Relaxed point defects in V4AlC3 (P63/mmc)

Each is one defect in a periodic cell, named by the atoms that it adds and removes. Nearby atoms may have rearranged, and its site needn't be the most stable one. Unless it was free, the lattice is the bulk crystal's, which may come from another functional.

O in place of one C atom (Al18C53OV72), relaxed in r2SCAN:
144
Lattice="-8.7199 0 0 4.3599 -7.5516 0 0 0 22.7133" pbc="T T T"
C -1.459 -7.55 0.001
C 1.464 -7.55 0.001
O -4.357 -7.55 0.002
C -5.807 -5.04 0.001
C -2.908 -5.04 0.001
C 0.002 -5.033 0.005
C -7.269 -2.509 0.001
C -1.447 -2.508 0.001
V -1.457 -5.876 1.226
V 1.463 -5.876 1.226
V -5.819 -3.36 1.224
V -2.897 -3.36 1.224
V 0.002 -3.347 1.226
V -4.358 -0.829 1.224
V -4.357 -5.813 1.283
V -7.212 -0.867 1.283
V -1.504 -0.868 1.283
C -2.906 -6.712 2.446
C 0.002 -6.71 2.447
C 2.911 -6.713 2.446
C -4.358 -4.189 2.45
C -1.45 -4.195 2.447
C 1.455 -4.195 2.447
C -5.807 -1.68 2.45
C -2.909 -1.679 2.449
C 0.002 -1.674 2.446
V -4.358 -7.55 3.499
V -1.453 -7.544 3.509
V 1.456 -7.544 3.509
V -2.9 -5.038 3.509
V 0.002 -5.033 3.501
V 2.904 -5.037 3.509
V -4.358 -2.516 3.484
V -1.445 -2.518 3.509
V 1.449 -2.518 3.509
Al -4.359 -5.874 5.678
Al -1.449 -5.871 5.682
Al 1.453 -5.871 5.682
Al -5.811 -3.355 5.679
Al -2.906 -3.355 5.679
Al 0.002 -3.358 5.682
Al -7.267 -0.838 5.678
Al -4.359 -0.839 5.679
Al -1.451 -0.838 5.679
V 1.455 -7.551 7.849
V -5.812 -5.034 7.849
V -2.905 -5.034 7.849
V 0.001 -5.034 7.85
V -7.265 -2.516 7.849
V -4.359 -2.517 7.849
V -1.452 -2.516 7.849
V -8.718 0.001 7.848
V -5.812 0.001 7.849
C -2.905 -6.712 8.909
C 0.001 -6.712 8.909
C 2.908 -6.712 8.909
C -4.359 -4.195 8.909
C -1.452 -4.195 8.909
C 1.455 -4.195 8.909
C -5.812 -1.677 8.909
C -2.905 -1.677 8.909
C 0.001 -1.678 8.909
V -4.359 -5.873 10.124
V -1.452 -5.873 10.124
V 1.455 -5.873 10.124
V -5.812 -3.356 10.125
V -2.905 -3.356 10.125
V 0.001 -3.356 10.124
V -7.266 -0.838 10.124
V -4.359 -0.838 10.125
V -1.452 -0.838 10.124
C -5.812 -5.034 11.357
C -2.905 -5.034 11.357
C 0.001 -5.034 11.357
C -7.265 -2.516 11.357
C -4.359 -2.517 11.357
C -1.452 -2.516 11.357
C -8.719 0.001 11.357
C -5.812 0.001 11.357
C -2.905 0.001 11.357
V -2.906 -6.712 12.59
V 0.001 -6.712 12.59
V 2.908 -6.712 12.59
V -4.359 -4.195 12.59
V -1.452 -4.195 12.59
V 1.455 -4.195 12.59
V -5.812 -1.677 12.59
V -2.905 -1.677 12.59
V 0.001 -1.677 12.59
C -4.359 -5.873 13.805
C -1.452 -5.873 13.805
C 1.455 -5.873 13.805
C -5.812 -3.356 13.805
C -2.905 -3.356 13.805
C 0.001 -3.355 13.805
C -7.265 -0.838 13.805
C -4.359 -0.838 13.805
C -1.452 -0.838 13.805
V -5.812 -5.034 14.865
V -2.905 -5.034 14.865
V 0.001 -5.034 14.865
V -7.265 -2.516 14.865
V -4.359 -2.517 14.864
V -1.452 -2.516 14.865
V -8.719 0.001 14.866
V -5.812 0.001 14.865
V -2.905 0.001 14.865
Al -2.907 -6.713 17.036
Al 0.002 -6.71 17.036
Al 2.909 -6.712 17.036
Al -4.358 -4.192 17.032
Al -1.451 -4.195 17.036
Al 1.454 -4.195 17.036
Al -5.809 -1.678 17.032
Al -2.907 -1.679 17.032
Al 0.001 -1.676 17.036
V -4.358 -7.55 19.216
V -5.805 -5.031 19.206
V -2.911 -5.031 19.206
V 0.002 -5.033 19.231
V -7.259 -2.512 19.206
V -4.358 -2.516 19.213
V -1.457 -2.512 19.206
V -5.812 -0.005 19.206
V -2.904 -0.006 19.206
C -4.358 -5.875 20.269
C -1.447 -5.87 20.265
C 1.451 -5.87 20.266
C -5.81 -3.355 20.268
C -2.905 -3.355 20.268
C 0.002 -3.36 20.265
C -7.267 -0.837 20.269
C -4.358 -0.839 20.268
C -1.448 -0.836 20.269
V -2.853 -6.681 21.432
V 2.857 -6.68 21.432
V 0.003 -1.737 21.433
V 0.002 -6.721 21.491
V -4.358 -4.202 21.489
V -1.46 -4.19 21.491
V 1.464 -4.189 21.491
V -5.818 -1.673 21.489
V -2.897 -1.673 21.489
C -4.358 -2.516 22.711

P in place of one C atom (Al18C53PV72), relaxed in r2SCAN:
144
Lattice="-8.7199 0 0 4.3599 -7.5516 0 0 0 22.7133" pbc="T T T"
C -2.901 -5.025 0
C 0 -5.034 -0.001
C 2.901 -5.025 0
C -4.36 -2.517 0.001
C -1.459 -2.527 0
C 1.459 -2.527 0
C -5.802 0 0
C -2.918 0 0
P 0 0 0
V -1.449 -5.871 1.24
V 1.449 -5.871 1.24
V -5.817 -3.359 1.238
V -2.902 -3.359 1.238
V 0 -3.361 1.24
V -4.36 -0.834 1.238
V -4.36 -5.759 1.336
V -7.167 -0.896 1.336
V -1.553 -0.896 1.336
C -2.9 -6.709 2.479
C 0 -6.711 2.46
C 2.9 -6.709 2.479
C -4.36 -4.162 2.501
C -1.452 -4.196 2.46
C 1.452 -4.196 2.46
C -5.784 -1.695 2.501
C -2.936 -1.695 2.501
C 0 -1.686 2.479
V -1.446 -7.542 3.538
V 1.446 -7.542 3.538
V -2.895 -5.033 3.538
V 0 -5.034 3.518
V 2.895 -5.033 3.538
V -4.36 -2.517 3.547
V -1.448 -2.528 3.538
V 1.448 -2.528 3.538
V 0 0 3.538
Al -4.36 -5.873 5.696
Al -1.448 -5.871 5.697
Al 1.448 -5.871 5.697
Al -5.818 -3.359 5.701
Al -2.902 -3.359 5.701
Al 0 -3.362 5.697
Al -7.266 -0.839 5.696
Al -4.36 -0.833 5.701
Al -1.453 -0.839 5.696
V -2.906 -5.035 7.857
V 0 -5.034 7.857
V 2.906 -5.035 7.857
V -4.36 -2.517 7.855
V -1.453 -2.517 7.857
V 1.453 -2.517 7.857
V -5.813 0.001 7.857
V -2.906 0.001 7.857
V 0 0 7.856
C -2.907 -6.713 8.915
C 0 -6.713 8.915
C 2.907 -6.713 8.915
C -4.36 -4.195 8.914
C -1.453 -4.195 8.915
C 1.453 -4.195 8.915
C -5.813 -1.678 8.914
C -2.907 -1.678 8.914
C 0 -1.678 8.915
V -4.36 -5.874 10.127
V -1.453 -5.873 10.127
V 1.453 -5.873 10.127
V -5.813 -3.356 10.127
V -2.907 -3.356 10.127
V 0 -3.356 10.127
V -7.267 -0.839 10.127
V -4.36 -0.839 10.127
V -1.453 -0.839 10.127
C -2.907 -5.034 11.357
C 0 -5.034 11.357
C 2.907 -5.034 11.357
C -4.36 -2.517 11.356
C -1.453 -2.517 11.357
C 1.453 -2.517 11.357
C -5.813 0 11.357
C -2.907 0 11.357
C 0 0 11.357
V -2.907 -6.713 12.587
V 0 -6.713 12.587
V 2.907 -6.713 12.587
V -4.36 -4.195 12.586
V -1.453 -4.195 12.587
V 1.453 -4.195 12.587
V -5.813 -1.678 12.586
V -2.907 -1.678 12.586
V 0 -1.678 12.587
C -4.36 -5.874 13.799
C -1.453 -5.874 13.799
C 1.453 -5.874 13.799
C -5.813 -3.356 13.798
C -2.907 -3.356 13.798
C 0 -3.356 13.799
C -7.267 -0.839 13.799
C -4.36 -0.839 13.798
C -1.453 -0.839 13.799
V -2.907 -5.034 14.857
V 0 -5.034 14.858
V 2.907 -5.034 14.857
V -4.36 -2.517 14.856
V -1.454 -2.517 14.857
V 1.454 -2.517 14.857
V -5.813 -0.001 14.857
V -2.906 -0.001 14.857
V 0 0 14.858
Al -2.907 -6.713 17.018
Al 0 -6.718 17.012
Al 2.907 -6.713 17.018
Al -4.36 -4.189 17.016
Al -1.458 -4.193 17.012
Al 1.458 -4.193 17.012
Al -5.808 -1.681 17.016
Al -2.912 -1.681 17.016
Al 0 -1.678 17.018
V -5.808 -5.024 19.175
V -2.912 -5.024 19.175
V 0 -5.034 19.167
V -7.255 -2.518 19.175
V -4.36 -2.517 19.196
V -1.465 -2.518 19.175
V -5.806 -0.01 19.175
V -2.913 -0.01 19.175
V 0 0 19.176
C -4.36 -5.865 20.234
C -1.424 -5.857 20.212
C 1.424 -5.857 20.212
C 0 -3.39 20.212
C -7.26 -0.843 20.234
C -1.46 -0.843 20.234
C -5.812 -3.355 20.253
C -2.908 -3.355 20.253
C -4.36 -0.841 20.253
V -2.807 -6.655 21.377
V 2.807 -6.655 21.377
V 0 -1.793 21.377
V 0 -6.717 21.475
V -4.36 -4.191 21.474
V -1.457 -4.193 21.475
V 1.457 -4.193 21.475
V -5.809 -1.681 21.474
V -2.911 -1.681 21.474

As in place of one C atom (Al18AsC53V72), relaxed in r2SCAN:
144
Lattice="-8.7199 0 0 4.3599 -7.5516 0 0 0 22.7133" pbc="T T T"
C -2.9 -5.024 0
C 2.9 -5.024 0
C -4.36 -2.517 0.003
C -1.46 -2.528 0
C 1.46 -2.528 0
C -5.801 0 0
C -2.919 0 0
As 0 0 0
V -1.45 -5.872 1.239
V 1.45 -5.872 1.239
V -5.818 -3.359 1.243
V -2.902 -3.359 1.243
V 0 -3.36 1.239
V -4.36 -0.834 1.243
V -4.36 -5.722 1.366
V -7.135 -0.915 1.366
V -1.584 -0.915 1.366
C -2.899 -6.708 2.484
C 0 -6.71 2.463
C 2.899 -6.708 2.484
C -1.451 -4.197 2.463
C 1.451 -4.197 2.463
C -4.36 -4.149 2.522
C -5.774 -1.701 2.522
C -2.946 -1.701 2.522
C 0 -1.687 2.484
V -1.445 -7.537 3.549
V 1.445 -7.537 3.549
V -2.89 -5.034 3.549
V 0 -5.034 3.519
V 2.89 -5.034 3.549
V -1.445 -2.532 3.549
V 1.445 -2.532 3.549
V 0 0 3.543
V -4.36 -2.517 3.564
Al -4.36 -5.874 5.701
Al -1.446 -5.869 5.704
Al 1.446 -5.869 5.704
Al -5.821 -3.361 5.709
Al -2.899 -3.361 5.709
Al 0 -3.365 5.704
Al -7.267 -0.839 5.701
Al -4.36 -0.83 5.709
Al -1.453 -0.839 5.701
V -2.906 -5.035 7.859
V 0 -5.034 7.861
V 2.906 -5.035 7.859
V -4.36 -2.517 7.857
V -1.453 -2.517 7.859
V 1.453 -2.517 7.859
V -5.814 0.001 7.859
V -2.906 0.001 7.859
V 0 0 7.858
C -2.907 -6.713 8.917
C 0 -6.713 8.917
C 2.907 -6.713 8.917
C -4.36 -4.195 8.916
C -1.453 -4.195 8.917
C 1.453 -4.195 8.917
C -5.813 -1.678 8.916
C -2.907 -1.678 8.916
C 0 -1.678 8.917
V -4.36 -5.874 10.127
V -1.453 -5.873 10.128
V 1.453 -5.873 10.128
V -5.813 -3.356 10.128
V -2.907 -3.356 10.128
V 0 -3.356 10.128
V -7.267 -0.839 10.127
V -4.36 -0.839 10.128
V -1.453 -0.839 10.127
C -2.907 -5.034 11.357
C 0 -5.034 11.357
C 2.907 -5.034 11.357
C -4.36 -2.517 11.356
C -1.453 -2.517 11.357
C 1.453 -2.517 11.357
C -5.813 0 11.357
C -2.907 0 11.357
C 0 0 11.357
V -2.907 -6.713 12.586
V 0 -6.712 12.586
V 2.907 -6.713 12.586
V -4.36 -4.195 12.585
V -1.453 -4.195 12.586
V 1.453 -4.195 12.586
V -5.813 -1.678 12.585
V -2.907 -1.678 12.585
V 0 -1.678 12.586
C -4.36 -5.874 13.797
C -1.453 -5.874 13.798
C 1.453 -5.874 13.798
C -5.813 -3.356 13.796
C -2.907 -3.356 13.796
C 0 -3.356 13.798
C -7.267 -0.839 13.797
C -4.36 -0.839 13.796
C -1.453 -0.839 13.797
V -2.907 -5.034 14.854
V 0 -5.034 14.856
V 2.907 -5.034 14.854
V -4.36 -2.517 14.853
V -1.454 -2.517 14.854
V 1.454 -2.517 14.854
V -5.814 -0.001 14.854
V -2.906 -0.001 14.854
V 0 0 14.855
Al -2.907 -6.713 17.013
Al 0 -6.721 17.005
Al 2.907 -6.713 17.013
Al -4.36 -4.187 17.01
Al -1.461 -4.191 17.005
Al 1.461 -4.191 17.005
Al -5.806 -1.682 17.01
Al -2.914 -1.682 17.01
Al 0 -1.678 17.013
V 0 -5.034 19.15
V -5.805 -5.02 19.165
V -2.915 -5.02 19.165
V -7.25 -2.518 19.165
V -4.36 -2.517 19.194
V -1.47 -2.518 19.165
V -5.805 -0.014 19.165
V -2.915 -0.014 19.165
V 0 0 19.17
C -4.36 -5.865 20.229
C -1.414 -5.851 20.192
C 1.414 -5.851 20.192
C -5.811 -3.355 20.25
C -2.909 -3.355 20.25
C 0 -3.402 20.192
C -7.259 -0.843 20.229
C -4.36 -0.841 20.25
C -1.461 -0.843 20.229
V -2.775 -6.637 21.347
V 2.775 -6.637 21.347
V 0 -1.83 21.347
V 0 -6.718 21.471
V -4.36 -4.192 21.474
V -1.458 -4.193 21.471
V 1.458 -4.193 21.471
V -5.81 -1.68 21.474
V -2.91 -1.68 21.474
C 0 -5.034 22.71

H in place of one C atom (Al18C53HV72), relaxed in r2SCAN:
144
Lattice="-8.7199 0 0 4.3599 -7.5516 0 0 0 22.7133" pbc="T T T"
C -1.46 -7.55 0.001
C 1.464 -7.55 0.001
H -4.358 -7.55 0.001
C -5.807 -5.041 0.001
C -2.909 -5.041 0.001
C 0.002 -5.033 0.008
C -7.269 -2.508 0.001
C -1.447 -2.508 0.001
V -1.46 -5.877 1.232
V 1.464 -5.877 1.232
V -4.358 -5.812 1.242
V -5.826 -3.364 1.21
V -2.889 -3.364 1.21
V 0.002 -3.345 1.232
V -7.212 -0.868 1.242
V -1.503 -0.867 1.242
V -4.358 -0.82 1.21
C -2.91 -6.714 2.429
C 2.914 -6.714 2.43
C -4.358 -4.205 2.434
C -5.821 -1.671 2.434
C -2.895 -1.671 2.434
C 0.002 -1.671 2.429
C 0.002 -6.709 2.451
C -1.449 -4.195 2.451
C 1.453 -4.195 2.451
V -4.358 -7.55 3.481
V -1.449 -7.547 3.511
V 1.453 -7.548 3.511
V -2.901 -5.033 3.511
V 0.002 -5.033 3.51
V 2.905 -5.033 3.511
V -4.358 -2.516 3.486
V -1.45 -2.519 3.511
V 1.454 -2.519 3.511
Al -4.358 -5.876 5.672
Al -1.452 -5.873 5.676
Al 1.456 -5.873 5.676
Al -5.807 -3.353 5.673
Al -2.91 -3.353 5.673
Al 0.002 -3.354 5.676
Al -7.268 -0.836 5.672
Al -4.358 -0.844 5.673
Al -1.448 -0.836 5.672
V -5.811 -5.034 7.847
V -2.905 -5.034 7.847
V 0.001 -5.034 7.847
V -7.265 -2.516 7.847
V -4.358 -2.517 7.848
V -1.452 -2.516 7.847
V -8.718 0.001 7.847
V -5.812 0.001 7.847
V -2.905 0.001 7.847
C -2.905 -6.712 8.908
C 0.001 -6.712 8.907
C 2.908 -6.712 8.908
C -4.358 -4.195 8.908
C -1.452 -4.195 8.907
C 1.455 -4.195 8.907
C -5.812 -1.677 8.908
C -2.905 -1.677 8.908
C 0.001 -1.678 8.908
V -4.359 -5.873 10.124
V -1.452 -5.873 10.123
V 1.455 -5.873 10.123
V -5.812 -3.356 10.123
V -2.905 -3.356 10.123
V 0.001 -3.356 10.123
V -7.265 -0.838 10.124
V -4.359 -0.838 10.123
V -1.452 -0.838 10.124
C -5.812 -5.034 11.357
C -2.905 -5.034 11.357
C 0.001 -5.034 11.357
C -7.265 -2.517 11.357
C -4.359 -2.517 11.357
C -1.452 -2.517 11.357
C -8.718 0.001 11.357
C -5.812 0.001 11.357
C -2.905 0.001 11.357
V -2.905 -6.712 12.591
V 0.001 -6.712 12.591
V 2.908 -6.712 12.59
V -4.359 -4.195 12.591
V -1.452 -4.195 12.591
V 1.455 -4.195 12.591
V -5.812 -1.678 12.591
V -2.905 -1.678 12.591
V 0.001 -1.677 12.591
C -4.359 -5.873 13.807
C -1.452 -5.873 13.807
C 1.455 -5.873 13.806
C -5.812 -3.356 13.807
C -2.905 -3.356 13.807
C 0.001 -3.355 13.807
C -7.265 -0.838 13.807
C -4.358 -0.838 13.807
C -1.452 -0.839 13.807
V -5.812 -5.034 14.867
V -2.905 -5.034 14.867
V 0.001 -5.034 14.867
V -7.265 -2.516 14.868
V -4.358 -2.517 14.868
V -1.452 -2.516 14.867
V -8.718 0.001 14.867
V -5.812 0.001 14.867
V -2.905 0.001 14.867
Al -2.908 -6.714 17.043
Al 0.002 -6.706 17.042
Al 2.912 -6.714 17.043
Al -4.358 -4.195 17.039
Al -1.447 -4.197 17.041
Al 1.45 -4.197 17.042
Al -5.812 -1.677 17.039
Al -2.904 -1.677 17.039
Al 0.002 -1.673 17.043
V -4.358 -7.55 19.234
V -5.81 -5.03 19.203
V -2.906 -5.03 19.203
V 0.002 -5.033 19.228
V -7.261 -2.517 19.203
V -4.358 -2.516 19.204
V -1.455 -2.517 19.203
V -5.809 -0.002 19.203
V -2.907 -0.001 19.203
C -4.358 -5.878 20.285
C -1.461 -5.878 20.281
C 1.465 -5.878 20.281
C -5.809 -3.354 20.264
C -2.907 -3.354 20.264
C 0.002 -3.344 20.281
C -7.27 -0.835 20.285
C -4.358 -0.84 20.264
C -1.446 -0.835 20.285
V -2.853 -6.681 21.473
V 0.002 -6.729 21.505
V 2.857 -6.681 21.473
V -4.358 -4.204 21.483
V -1.466 -4.185 21.505
V 1.471 -4.185 21.505
V -5.82 -1.672 21.483
V -2.896 -1.672 21.483
V 0.002 -1.736 21.473
C -4.358 -2.516 22.707

Cl in place of one C atom (Al18C53ClV72), relaxed in r2SCAN:
144
Lattice="-8.7199 0 0 4.3599 -7.5516 0 0 0 22.7133" pbc="T T T"
Cl -4.357 -7.55 0.001
C -1.445 -7.55 0.001
C 1.451 -7.55 0.001
C -5.813 -5.028 0.001
C -2.901 -5.027 0.001
C 0.003 -5.032 -0.002
C -7.261 -2.52 0.001
C -4.357 -2.515 0.003
C -1.453 -2.52 0.001
V -1.456 -5.875 1.231
V 1.462 -5.875 1.23
V -5.821 -3.361 1.239
V -2.893 -3.359 1.239
V 0.003 -3.347 1.23
V -4.356 -0.825 1.239
V -4.356 -5.696 1.366
V -7.111 -0.924 1.365
V -1.601 -0.924 1.367
C -2.903 -6.71 2.463
C 0.003 -6.708 2.46
C 2.909 -6.71 2.463
C -4.357 -4.151 2.515
C -1.448 -4.195 2.46
C 1.454 -4.195 2.46
C -5.773 -1.697 2.515
C -2.941 -1.698 2.515
C 0.003 -1.677 2.463
V -4.357 -7.55 3.517
V -1.445 -7.531 3.542
V 1.451 -7.531 3.542
V -2.884 -5.038 3.542
V 0.003 -5.033 3.513
V 2.89 -5.038 3.542
V -4.357 -2.516 3.539
V -1.437 -2.529 3.542
V 1.442 -2.529 3.542
Al -4.358 -5.877 5.695
Al -1.444 -5.869 5.702
Al 1.448 -5.869 5.702
Al -5.818 -3.359 5.704
Al -2.899 -3.359 5.704
Al 0.001 -3.364 5.702
Al -7.268 -0.836 5.695
Al -4.358 -0.832 5.704
Al -1.448 -0.836 5.694
V -1.453 -7.551 7.858
V 1.455 -7.551 7.858
V -2.906 -5.035 7.858
V 0.001 -5.034 7.859
V 2.907 -5.035 7.857
V -4.359 -2.517 7.856
V -1.452 -2.517 7.858
V 1.453 -2.517 7.857
V 0.001 0 7.856
C -2.906 -6.713 8.915
C 0.001 -6.713 8.915
C 2.908 -6.712 8.916
C -4.359 -4.195 8.915
C -1.453 -4.195 8.915
C 1.454 -4.195 8.916
C -5.813 -1.678 8.915
C -2.906 -1.678 8.915
C 0.001 -1.678 8.915
V -4.359 -5.874 10.127
V -1.453 -5.874 10.127
V 1.454 -5.873 10.128
V -5.813 -3.356 10.127
V -2.906 -3.356 10.127
V 0 -3.356 10.128
V -7.267 -0.839 10.127
V -4.36 -0.839 10.127
V -1.452 -0.839 10.127
C -2.906 -5.034 11.357
C 0 -5.035 11.357
C 2.907 -5.034 11.357
C -4.36 -2.517 11.357
C -1.453 -2.517 11.357
C 1.454 -2.517 11.357
C -5.813 0 11.357
C -2.906 0 11.357
C 0 0 11.357
V -2.907 -6.713 12.587
V 0 -6.712 12.587
V 2.907 -6.713 12.587
V -4.36 -4.195 12.587
V -1.453 -4.195 12.587
V 1.454 -4.195 12.587
V -5.813 -1.678 12.587
V -2.906 -1.678 12.587
V 0 -1.678 12.587
C -4.36 -5.874 13.799
C -1.453 -5.873 13.8
C 1.454 -5.874 13.799
C -5.813 -3.356 13.799
C -2.906 -3.356 13.799
C 0.001 -3.356 13.8
C -7.266 -0.839 13.799
C -4.359 -0.839 13.799
C -1.453 -0.839 13.799
V -5.812 -5.035 14.857
V -2.907 -5.035 14.857
V 0.001 -5.034 14.859
V -7.266 -2.516 14.857
V -4.359 -2.517 14.856
V -1.453 -2.516 14.857
V -5.813 -0.001 14.857
V -2.905 -0.001 14.857
V 0 0 14.858
Al -2.909 -6.714 17.019
Al 0.002 -6.719 17.011
Al 2.912 -6.713 17.02
Al -4.359 -4.186 17.012
Al -1.458 -4.191 17.011
Al 1.461 -4.191 17.011
Al -5.805 -1.681 17.012
Al -2.912 -1.681 17.013
Al 0.002 -1.673 17.02
V -4.357 -7.55 19.198
V -5.797 -5.019 19.172
V -2.918 -5.019 19.173
V 0.002 -5.033 19.176
V -7.245 -2.511 19.172
V -4.357 -2.516 19.202
V -1.469 -2.511 19.173
V -5.806 -0.018 19.173
V -2.909 -0.017 19.173
C -1.414 -5.851 20.2
C 1.419 -5.85 20.2
C 0.003 -3.397 20.2
C -4.357 -5.871 20.252
C -5.808 -3.353 20.255
C -2.906 -3.353 20.255
C -7.263 -0.837 20.252
C -4.357 -0.84 20.255
C -1.45 -0.837 20.252
V 2.759 -6.623 21.348
V 0.004 -1.851 21.349
V -2.751 -6.623 21.35
V 0.003 -6.723 21.475
V -4.357 -4.2 21.484
V -1.461 -4.187 21.476
V 1.466 -4.188 21.475
V -5.816 -1.673 21.484
V -2.897 -1.673 21.484

S in place of one C atom (Al18C53SV72), relaxed in r2SCAN:
144
Lattice="-8.7199 0 0 4.3599 -7.5516 0 0 0 22.7133" pbc="T T T"
C -2.901 -5.024 0
C 0 -5.034 -0.001
C 2.901 -5.024 0
C -4.36 -2.517 0.001
C -1.459 -2.527 0
C 1.459 -2.527 0
C -5.802 0 0
C -2.918 0 0
S 0 0 0
V -1.452 -5.873 1.236
V 1.452 -5.873 1.236
V -5.82 -3.36 1.237
V -2.9 -3.36 1.237
V 0 -3.358 1.236
V -4.36 -0.832 1.237
V -4.36 -5.745 1.343
V -7.155 -0.904 1.343
V -1.565 -0.904 1.343
C -2.901 -6.709 2.474
C 0 -6.711 2.459
C 2.901 -6.709 2.474
C -4.36 -4.159 2.502
C -1.452 -4.196 2.459
C 1.452 -4.196 2.459
C -5.782 -1.696 2.502
C -2.938 -1.696 2.502
C 0 -1.684 2.474
V -1.448 -7.54 3.536
V 1.448 -7.54 3.536
V -2.894 -5.036 3.536
V 0 -5.034 3.514
V 2.894 -5.036 3.536
V -4.36 -2.517 3.537
V -1.445 -2.528 3.536
V 1.445 -2.528 3.536
V 0 0 3.53
Al -4.36 -5.874 5.694
Al -1.448 -5.87 5.698
Al 1.448 -5.87 5.698
Al -5.818 -3.359 5.7
Al -2.901 -3.359 5.7
Al 0 -3.363 5.698
Al -7.267 -0.839 5.694
Al -4.36 -0.833 5.7
Al -1.452 -0.839 5.694
V -2.906 -5.035 7.856
V 0 -5.034 7.857
V 2.906 -5.035 7.856
V -4.36 -2.517 7.855
V -1.453 -2.517 7.856
V 1.453 -2.517 7.856
V -5.814 0 7.856
V -2.906 0 7.856
V 0 0 7.855
C -2.907 -6.713 8.914
C 0 -6.713 8.915
C 2.907 -6.713 8.914
C -4.36 -4.195 8.914
C -1.453 -4.195 8.915
C 1.453 -4.195 8.915
C -5.813 -1.678 8.914
C -2.907 -1.678 8.914
C 0 -1.678 8.914
V -4.36 -5.874 10.126
V -1.453 -5.873 10.127
V 1.453 -5.873 10.127
V -5.813 -3.356 10.127
V -2.907 -3.356 10.127
V 0 -3.356 10.127
V -7.267 -0.839 10.126
V -4.36 -0.839 10.127
V -1.453 -0.839 10.126
C -2.907 -5.034 11.357
C 0 -5.034 11.357
C 2.907 -5.034 11.357
C -4.36 -2.517 11.357
C -1.453 -2.517 11.357
C 1.453 -2.517 11.357
C -5.813 0 11.357
C -2.907 0 11.357
C 0 0 11.357
V -2.907 -6.713 12.587
V 0 -6.713 12.587
V 2.907 -6.713 12.587
V -4.36 -4.195 12.587
V -1.453 -4.195 12.587
V 1.453 -4.195 12.587
V -5.813 -1.678 12.587
V -2.907 -1.678 12.587
V 0 -1.678 12.587
C -4.36 -5.874 13.799
C -1.453 -5.874 13.799
C 1.453 -5.874 13.799
C -5.813 -3.356 13.799
C -2.907 -3.356 13.799
C 0 -3.356 13.799
C -7.267 -0.839 13.799
C -4.36 -0.839 13.799
C -1.453 -0.839 13.799
V -2.907 -5.034 14.857
V 0 -5.034 14.858
V 2.907 -5.034 14.857
V -4.36 -2.517 14.856
V -1.454 -2.517 14.857
V 1.454 -2.517 14.857
V -5.814 0 14.857
V -2.906 0 14.857
V 0 0 14.858
Al -2.907 -6.713 17.019
Al 0 -6.719 17.013
Al 2.907 -6.713 17.019
Al -4.36 -4.189 17.016
Al -1.458 -4.192 17.013
Al 1.458 -4.192 17.013
Al -5.808 -1.681 17.016
Al -2.912 -1.681 17.016
Al 0 -1.677 17.019
V -5.805 -5.024 19.178
V -2.914 -5.024 19.178
V 0 -5.034 19.176
V -7.254 -2.516 19.178
V -4.36 -2.517 19.199
V -1.466 -2.516 19.178
V -5.808 -0.012 19.178
V -2.912 -0.012 19.178
V 0 0 19.184
C -4.36 -5.867 20.239
C -1.422 -5.855 20.211
C 1.422 -5.855 20.211
C 0 -3.392 20.211
C -7.261 -0.842 20.239
C -1.459 -0.842 20.239
C -5.812 -3.355 20.254
C -2.908 -3.355 20.254
C -4.36 -0.841 20.254
V -2.795 -6.648 21.371
V 2.795 -6.648 21.371
V 0 -1.807 21.371
V 0 -6.72 21.476
V -4.36 -4.194 21.478
V -1.46 -4.192 21.476
V 1.46 -4.192 21.476
V -5.812 -1.679 21.478
V -2.908 -1.679 21.478
